Relaxed structures from a DFT study of Si2H6 adsorbed on Si-terminated tetragonal MoSi2(112) precovered with 16.9 Si per nm²

They can include metastable forms and reference structures, such as a clean host or a free molecule. Learned potentials proposed many of the starting structures, and made any amorphous part.

A slab (H6Mo24Si83), relaxed in rev-vdW-DF2 with the first 48 atoms held:
113
Lattice="12.8556 0 0 -3.222 9.6417 0 0 0 27.5" pbc="T T F"
Si 3.178 3.18 6
Si 9.606 3.18 6
Si -0.039 6.394 6
Si 6.389 6.394 6
Si 3.172 9.608 6
Si 9.6 9.608 6
Si 5.609 2.397 6.673
Si 12.036 2.397 6.673
Si 2.392 5.611 6.673
Si 8.82 5.611 6.673
Si -0.825 8.825 6.673
Si 5.603 8.825 6.673
Mo 1.581 1.583 7.321
Mo 8.009 1.583 7.321
Mo 4.793 4.797 7.321
Mo 11.22 4.797 7.321
Mo 1.576 8.011 7.321
Mo 8.004 8.011 7.321
Si 3.982 0.769 7.968
Si 10.41 0.769 7.968
Si 0.765 3.983 7.968
Si 7.193 3.983 7.968
Si 3.977 7.197 7.968
Si 10.404 7.197 7.968
Si 3.196 3.199 8.641
Si 9.624 3.199 8.641
Si -0.02 6.413 8.641
Si 6.407 6.413 8.641
Si 3.191 9.627 8.641
Si 9.619 9.627 8.641
Mo 5.597 2.385 9.289
Mo 12.024 2.385 9.289
Mo 2.38 5.599 9.289
Mo 8.808 5.599 9.289
Mo -0.836 8.813 9.289
Mo 5.591 8.813 9.289
Si 1.57 1.571 9.937
Si 7.997 1.571 9.937
Si 4.781 4.785 9.937
Si 11.209 4.785 9.937
Si 1.564 7.999 9.937
Si 7.992 7.999 9.937
Si 4 0.787 10.609
Si 10.428 0.787 10.609
Si 0.784 4.001 10.609
Si 7.212 4.001 10.609
Si 3.995 7.215 10.609
Si 10.423 7.215 10.609
Mo 3.185 3.185 11.292
Mo 9.603 3.179 11.284
Mo -0.007 6.389 11.304
Mo 6.408 6.425 11.298
Mo 3.163 9.622 11.271
Mo 9.618 9.632 11.259
Si 5.578 2.409 11.889
Si 12.026 2.416 11.896
Si 2.38 5.607 11.925
Si -0.807 8.784 11.908
Si 5.593 8.822 11.922
Si 8.842 5.578 11.992
Si 1.629 7.973 12.536
Si 8.02 8.082 12.469
Si 1.589 1.597 12.562
Si 7.991 1.596 12.61
Si 4.785 4.825 12.626
Si 11.166 4.782 12.736
Mo 10.409 0.855 13.212
Mo 7.12 3.98 13.208
Mo -2.359 7.247 13.181
Mo 4.013 7.255 13.204
Mo 4.056 0.736 13.305
Mo 0.818 3.959 13.28
Si 6.739 6.405 13.79
Si 3.18 9.552 13.784
Si 9.482 9.574 13.803
Si 3.216 3.143 13.853
Si 9.461 3.197 13.87
Si 0.036 6.386 13.902
Si 2.897 5.37 14.545
Si -1.194 9.364 14.459
Si 5.963 2.16 14.625
Si 11.653 2.916 14.55
Si 5.414 9.443 14.638
Si 8.734 7.352 14.978
Si 1.07 8.363 15.087
Si 1.22 2.543 15.458
Si 6.042 4.64 15.485
Si 11.099 0.077 15.592
Si 5.332 6.93 15.611
Si -1.718 6.542 15.661
Si 3.443 1.586 15.788
Si 8.223 3.832 15.882
Si 0.517 4.901 15.996
Si 3.114 7.604 16.119
Si -0.886 8.614 16.644
Si -0.282 1.315 16.947
Si 6.89 2.099 16.863
Si 11.631 3.509 16.921
Si 4.464 9.521 16.856
Si 4.723 3.283 16.956
Si 9.817 5.129 17.048
Si 2.655 5.361 16.952
Si 6.57 8.355 17.048
Si 8.843 7.351 17.415
Si -2.57 9.147 18.288
H 5.053 0.001 18.572
H 2.185 2.159 18.606
Si 4.35 0.123 19.888
Si 2.897 1.974 19.914
H 3.683 3.218 20.182
H 0.401 8.488 20.155
H 5.389 0.315 20.947
H 1.872 1.815 20.99

A slab (H6Mo24Si83), relaxed in rev-vdW-DF2 with the first 48 atoms held:
113
Lattice="12.8556 0 0 -3.222 9.6417 0 0 0 27.5" pbc="T T F"
Si 3.178 3.18 6
Si 9.606 3.18 6
Si -0.039 6.394 6
Si 6.389 6.394 6
Si 3.172 9.608 6
Si 9.6 9.608 6
Si 5.609 2.397 6.673
Si 12.036 2.397 6.673
Si 2.392 5.611 6.673
Si 8.82 5.611 6.673
Si -0.825 8.825 6.673
Si 5.603 8.825 6.673
Mo 1.581 1.583 7.321
Mo 8.009 1.583 7.321
Mo 4.793 4.797 7.321
Mo 11.22 4.797 7.321
Mo 1.576 8.011 7.321
Mo 8.004 8.011 7.321
Si 3.982 0.769 7.968
Si 10.41 0.769 7.968
Si 0.765 3.983 7.968
Si 7.193 3.983 7.968
Si 3.977 7.197 7.968
Si 10.404 7.197 7.968
Si 3.196 3.199 8.641
Si 9.624 3.199 8.641
Si -0.02 6.413 8.641
Si 6.407 6.413 8.641
Si 3.191 9.627 8.641
Si 9.619 9.627 8.641
Mo 5.597 2.385 9.289
Mo 12.024 2.385 9.289
Mo 2.38 5.599 9.289
Mo 8.808 5.599 9.289
Mo -0.836 8.813 9.289
Mo 5.591 8.813 9.289
Si 1.57 1.571 9.937
Si 7.997 1.571 9.937
Si 4.781 4.785 9.937
Si 11.209 4.785 9.937
Si 1.564 7.999 9.937
Si 7.992 7.999 9.937
Si 4 0.787 10.609
Si 10.428 0.787 10.609
Si 0.784 4.001 10.609
Si 7.212 4.001 10.609
Si 3.995 7.215 10.609
Si 10.423 7.215 10.609
Mo 3.184 3.187 11.292
Mo 9.602 3.178 11.281
Mo -0.005 6.389 11.304
Mo 6.408 6.425 11.304
Mo 3.163 9.619 11.269
Mo 9.618 9.633 11.257
Si 5.577 2.408 11.89
Si 12.027 2.418 11.893
Si 2.38 5.608 11.926
Si -0.807 8.784 11.907
Si 5.594 8.821 11.917
Si 8.843 5.576 11.992
Si 1.629 7.974 12.539
Si 8.02 8.08 12.468
Si 1.587 1.599 12.56
Si 7.99 1.592 12.612
Si 4.789 4.826 12.629
Si 11.166 4.782 12.733
Mo 10.413 0.856 13.207
Mo 7.12 3.975 13.212
Mo -2.359 7.248 13.177
Mo 4.016 7.259 13.219
Mo 4.054 0.736 13.303
Mo 0.818 3.961 13.28
Si 3.219 3.142 13.85
Si 6.756 6.397 13.802
Si 3.175 9.55 13.787
Si 9.477 9.572 13.8
Si 9.459 3.196 13.868
Si 0.032 6.394 13.897
Si 11.65 2.919 14.544
Si 2.908 5.362 14.542
Si -1.202 9.383 14.457
Si 5.97 2.152 14.631
Si 5.424 9.422 14.607
Si 8.742 7.355 14.983
Si 1.039 8.379 15.096
Si 1.222 2.545 15.449
Si 6.031 4.621 15.495
Si 11.096 0.081 15.592
Si 5.351 6.909 15.615
Si -1.725 6.538 15.654
Si 3.449 1.601 15.788
Si 8.223 3.83 15.883
Si 0.515 4.912 15.983
Si 3.115 7.614 16.026
Si -0.911 8.61 16.634
Si 4.471 9.508 16.812
Si -0.277 1.317 16.944
Si 6.905 2.082 16.861
Si 11.63 3.51 16.913
Si 2.655 5.394 16.936
Si 4.744 3.256 17
Si 9.813 5.131 17.049
Si 6.571 8.35 17.049
Si 8.85 7.363 17.42
Si -2.559 9.158 18.308
H 2.224 8.75 18.536
H -0.542 6.353 18.656
H 3.646 0.283 19.667
Si 1.338 8.747 19.745
Si 0.164 6.719 19.925
H 1.119 5.616 20.254
H 2.214 8.901 20.949
H -0.858 6.816 21.011

A slab (H6Mo24Si83), relaxed in rev-vdW-DF2 with the first 48 atoms held:
113
Lattice="12.8556 0 0 -3.222 9.6417 0 0 0 27.5" pbc="T T F"
Si 3.178 3.18 6
Si 9.606 3.18 6
Si -0.039 6.394 6
Si 6.389 6.394 6
Si 3.172 9.608 6
Si 9.6 9.608 6
Si 5.609 2.397 6.673
Si 12.036 2.397 6.673
Si 2.392 5.611 6.673
Si 8.82 5.611 6.673
Si -0.825 8.825 6.673
Si 5.603 8.825 6.673
Mo 1.581 1.583 7.321
Mo 8.009 1.583 7.321
Mo 4.793 4.797 7.321
Mo 11.22 4.797 7.321
Mo 1.576 8.011 7.321
Mo 8.004 8.011 7.321
Si 3.982 0.769 7.968
Si 10.41 0.769 7.968
Si 0.765 3.983 7.968
Si 7.193 3.983 7.968
Si 3.977 7.197 7.968
Si 10.404 7.197 7.968
Si 3.196 3.199 8.641
Si 9.624 3.199 8.641
Si -0.02 6.413 8.641
Si 6.407 6.413 8.641
Si 3.191 9.627 8.641
Si 9.619 9.627 8.641
Mo 5.597 2.385 9.289
Mo 12.024 2.385 9.289
Mo 2.38 5.599 9.289
Mo 8.808 5.599 9.289
Mo -0.836 8.813 9.289
Mo 5.591 8.813 9.289
Si 1.57 1.571 9.937
Si 7.997 1.571 9.937
Si 4.781 4.785 9.937
Si 11.209 4.785 9.937
Si 1.564 7.999 9.937
Si 7.992 7.999 9.937
Si 4 0.787 10.609
Si 10.428 0.787 10.609
Si 0.784 4.001 10.609
Si 7.212 4.001 10.609
Si 3.995 7.215 10.609
Si 10.423 7.215 10.609
Mo 3.184 3.187 11.292
Mo 9.603 3.178 11.282
Mo -0.005 6.389 11.304
Mo 6.408 6.425 11.304
Mo 3.163 9.619 11.27
Mo 9.619 9.633 11.257
Si 5.578 2.408 11.89
Si 12.027 2.418 11.892
Si 2.38 5.608 11.926
Si -0.807 8.784 11.907
Si 5.594 8.821 11.917
Si 8.843 5.576 11.992
Si 1.628 7.974 12.541
Si 8.02 8.08 12.468
Si 1.588 1.599 12.56
Si 7.99 1.591 12.613
Si 4.789 4.826 12.629
Si 11.166 4.782 12.733
Mo 10.414 0.856 13.207
Mo 7.12 3.975 13.212
Mo -2.359 7.248 13.176
Mo 4.016 7.26 13.219
Mo 4.054 0.736 13.302
Mo 0.819 3.961 13.28
Si 3.22 3.144 13.85
Si 6.757 6.396 13.802
Si 3.175 9.55 13.789
Si 9.478 9.571 13.799
Si 9.459 3.195 13.868
Si 0.032 6.394 13.898
Si 11.65 2.92 14.544
Si 2.905 5.364 14.544
Si -1.202 9.384 14.459
Si 5.971 2.151 14.631
Si 5.426 9.421 14.606
Si 8.742 7.355 14.982
Si 1.036 8.381 15.099
Si 1.222 2.542 15.448
Si 6.033 4.621 15.496
Si 11.097 0.079 15.59
Si 5.349 6.907 15.614
Si -1.727 6.537 15.653
Si 3.451 1.605 15.788
Si 8.224 3.828 15.883
Si 0.516 4.911 15.983
Si 3.114 7.614 16.026
Si -0.915 8.607 16.635
Si 4.468 9.51 16.808
Si -0.278 1.316 16.943
Si 6.904 2.083 16.863
Si 11.631 3.51 16.913
Si 2.655 5.395 16.939
Si 4.742 3.261 17.001
Si 9.813 5.13 17.049
Si 6.568 8.35 17.048
Si 8.85 7.363 17.419
Si -2.561 9.159 18.308
H 2.219 8.74 18.526
H -0.534 6.351 18.687
H 3.642 0.311 19.618
Si 1.331 8.774 19.733
Si 0.163 6.746 19.952
H 1.128 5.659 20.303
H 2.205 8.958 20.934
H -0.861 6.854 21.036

A slab (H6Mo24Si83), relaxed in rev-vdW-DF2 with the first 48 atoms held:
113
Lattice="12.8556 0 0 -3.222 9.6417 0 0 0 27.5" pbc="T T F"
Si 3.178 3.18 6
Si 9.606 3.18 6
Si -0.039 6.394 6
Si 6.389 6.394 6
Si 3.172 9.608 6
Si 9.6 9.608 6
Si 5.609 2.397 6.673
Si 12.036 2.397 6.673
Si 2.392 5.611 6.673
Si 8.82 5.611 6.673
Si -0.825 8.825 6.673
Si 5.603 8.825 6.673
Mo 1.581 1.583 7.321
Mo 8.009 1.583 7.321
Mo 4.793 4.797 7.321
Mo 11.22 4.797 7.321
Mo 1.576 8.011 7.321
Mo 8.004 8.011 7.321
Si 3.982 0.769 7.968
Si 10.41 0.769 7.968
Si 0.765 3.983 7.968
Si 7.193 3.983 7.968
Si 3.977 7.197 7.968
Si 10.404 7.197 7.968
Si 3.196 3.199 8.641
Si 9.624 3.199 8.641
Si -0.02 6.413 8.641
Si 6.407 6.413 8.641
Si 3.191 9.627 8.641
Si 9.619 9.627 8.641
Mo 5.597 2.385 9.289
Mo 12.024 2.385 9.289
Mo 2.38 5.599 9.289
Mo 8.808 5.599 9.289
Mo -0.836 8.813 9.289
Mo 5.591 8.813 9.289
Si 1.57 1.571 9.937
Si 7.997 1.571 9.937
Si 4.781 4.785 9.937
Si 11.209 4.785 9.937
Si 1.564 7.999 9.937
Si 7.992 7.999 9.937
Si 4 0.787 10.609
Si 10.428 0.787 10.609
Si 0.784 4.001 10.609
Si 7.212 4.001 10.609
Si 3.995 7.215 10.609
Si 10.423 7.215 10.609
Mo 3.184 3.186 11.291
Mo 9.603 3.178 11.283
Mo -0.006 6.388 11.304
Mo 6.409 6.425 11.304
Mo 3.163 9.62 11.27
Mo 9.618 9.633 11.257
Si 5.578 2.408 11.889
Si 12.025 2.416 11.893
Si 2.381 5.607 11.924
Si -0.806 8.783 11.905
Si 5.594 8.821 11.921
Si 8.843 5.577 11.992
Si 1.629 7.972 12.54
Si 8.02 8.081 12.468
Si 1.589 1.598 12.558
Si 7.991 1.593 12.611
Si 4.789 4.825 12.628
Si 11.166 4.782 12.733
Mo 10.411 0.855 13.212
Mo 7.121 3.977 13.212
Mo -2.358 7.248 13.178
Mo 4.015 7.256 13.213
Mo 4.056 0.735 13.301
Mo 0.82 3.958 13.283
Si 6.753 6.399 13.802
Si 3.177 9.547 13.787
Si 9.477 9.57 13.8
Si 3.224 3.14 13.851
Si 9.458 3.195 13.871
Si 0.035 6.393 13.896
Si 11.649 2.92 14.544
Si 2.905 5.361 14.539
Si -1.199 9.375 14.45
Si 5.972 2.151 14.626
Si 5.419 9.432 14.626
Si 8.741 7.355 14.986
Si 1.048 8.377 15.098
Si 1.223 2.523 15.437
Si 6.037 4.627 15.495
Si 11.098 0.074 15.593
Si 5.347 6.915 15.62
Si -1.72 6.537 15.655
Si 3.451 1.591 15.791
Si 8.225 3.83 15.889
Si 0.513 4.904 15.97
Si 3.117 7.606 16.056
Si -0.905 8.613 16.631
Si 4.467 9.51 16.836
Si -0.273 1.309 16.944
Si 6.893 2.086 16.863
Si 11.639 3.503 16.913
Si 2.649 5.379 16.933
Si 4.729 3.27 16.986
Si 9.822 5.129 17.052
Si 6.572 8.351 17.056
Si 8.863 7.367 17.425
Si -2.538 9.162 18.312
H -0.34 6.272 18.557
H 1.44 9.321 18.783
H 3.177 7.792 19.506
Si 1.81 8.311 19.824
Si 0.242 6.556 19.908
H 0.892 5.303 20.403
H -0.882 6.916 20.824
H 1.868 8.996 21.151

A slab (H6Mo24Si83), relaxed in rev-vdW-DF2 with the first 48 atoms held:
113
Lattice="12.8556 0 0 -3.222 9.6417 0 0 0 27.5" pbc="T T F"
Si 3.178 3.18 6
Si 9.606 3.18 6
Si -0.039 6.394 6
Si 6.389 6.394 6
Si 3.172 9.608 6
Si 9.6 9.608 6
Si 5.609 2.397 6.673
Si 12.036 2.397 6.673
Si 2.392 5.611 6.673
Si 8.82 5.611 6.673
Si -0.825 8.825 6.673
Si 5.603 8.825 6.673
Mo 1.581 1.583 7.321
Mo 8.009 1.583 7.321
Mo 4.793 4.797 7.321
Mo 11.22 4.797 7.321
Mo 1.576 8.011 7.321
Mo 8.004 8.011 7.321
Si 3.982 0.769 7.968
Si 10.41 0.769 7.968
Si 0.765 3.983 7.968
Si 7.193 3.983 7.968
Si 3.977 7.197 7.968
Si 10.404 7.197 7.968
Si 3.196 3.199 8.641
Si 9.624 3.199 8.641
Si -0.02 6.413 8.641
Si 6.407 6.413 8.641
Si 3.191 9.627 8.641
Si 9.619 9.627 8.641
Mo 5.597 2.385 9.289
Mo 12.024 2.385 9.289
Mo 2.38 5.599 9.289
Mo 8.808 5.599 9.289
Mo -0.836 8.813 9.289
Mo 5.591 8.813 9.289
Si 1.57 1.571 9.937
Si 7.997 1.571 9.937
Si 4.781 4.785 9.937
Si 11.209 4.785 9.937
Si 1.564 7.999 9.937
Si 7.992 7.999 9.937
Si 4 0.787 10.609
Si 10.428 0.787 10.609
Si 0.784 4.001 10.609
Si 7.212 4.001 10.609
Si 3.995 7.215 10.609
Si 10.423 7.215 10.609
Mo 3.184 3.183 11.291
Mo 9.602 3.179 11.282
Mo -0.007 6.389 11.305
Mo 6.411 6.424 11.298
Mo 3.162 9.625 11.271
Mo 9.618 9.633 11.262
Si 5.577 2.409 11.888
Si 12.024 2.415 11.895
Si 2.381 5.607 11.92
Si -0.808 8.783 11.909
Si 5.593 8.822 11.923
Si 8.84 5.579 11.993
Si 1.631 7.972 12.533
Si 8.019 8.083 12.471
Si 1.59 1.596 12.563
Si 7.991 1.598 12.604
Si 4.785 4.823 12.623
Si 11.163 4.782 12.736
Mo 10.405 0.855 13.215
Mo 7.117 3.98 13.212
Mo -2.358 7.247 13.188
Mo 4.015 7.252 13.189
Mo 4.057 0.735 13.307
Mo 0.818 3.959 13.284
Si 6.736 6.406 13.791
Si 3.182 9.549 13.781
Si 9.484 9.576 13.806
Si 3.218 3.143 13.854
Si 9.453 3.195 13.872
Si 0.037 6.387 13.898
Si 11.645 2.916 14.541
Si 2.902 5.372 14.531
Si -1.188 9.357 14.463
Si 5.965 2.155 14.624
Si 5.407 9.447 14.654
Si 8.732 7.354 14.987
Si 1.089 8.351 15.08
Si 1.215 2.526 15.445
Si 6.033 4.643 15.488
Si 11.096 0.076 15.593
Si 5.32 6.94 15.609
Si -1.709 6.549 15.671
Si 3.441 1.584 15.793
Si 8.217 3.84 15.889
Si 0.511 4.892 15.975
Si 3.114 7.61 16.167
Si -0.865 8.625 16.653
Si -0.281 1.306 16.945
Si 6.881 2.098 16.866
Si 11.623 3.498 16.907
Si 2.656 5.353 16.926
Si 4.469 9.521 16.888
Si 4.711 3.284 16.964
Si 6.578 8.348 17.05
Si 9.817 5.133 17.052
Si 8.857 7.362 17.428
Si -2.548 9.157 18.304
H -0.461 6.15 18.689
H 1.63 3.078 18.829
Si 0.36 5.869 19.91
H 1.558 6.76 19.891
Si 0.971 3.601 20.068
H -0.241 2.771 20.346
H -0.473 6.208 21.106
H 1.926 3.445 21.207
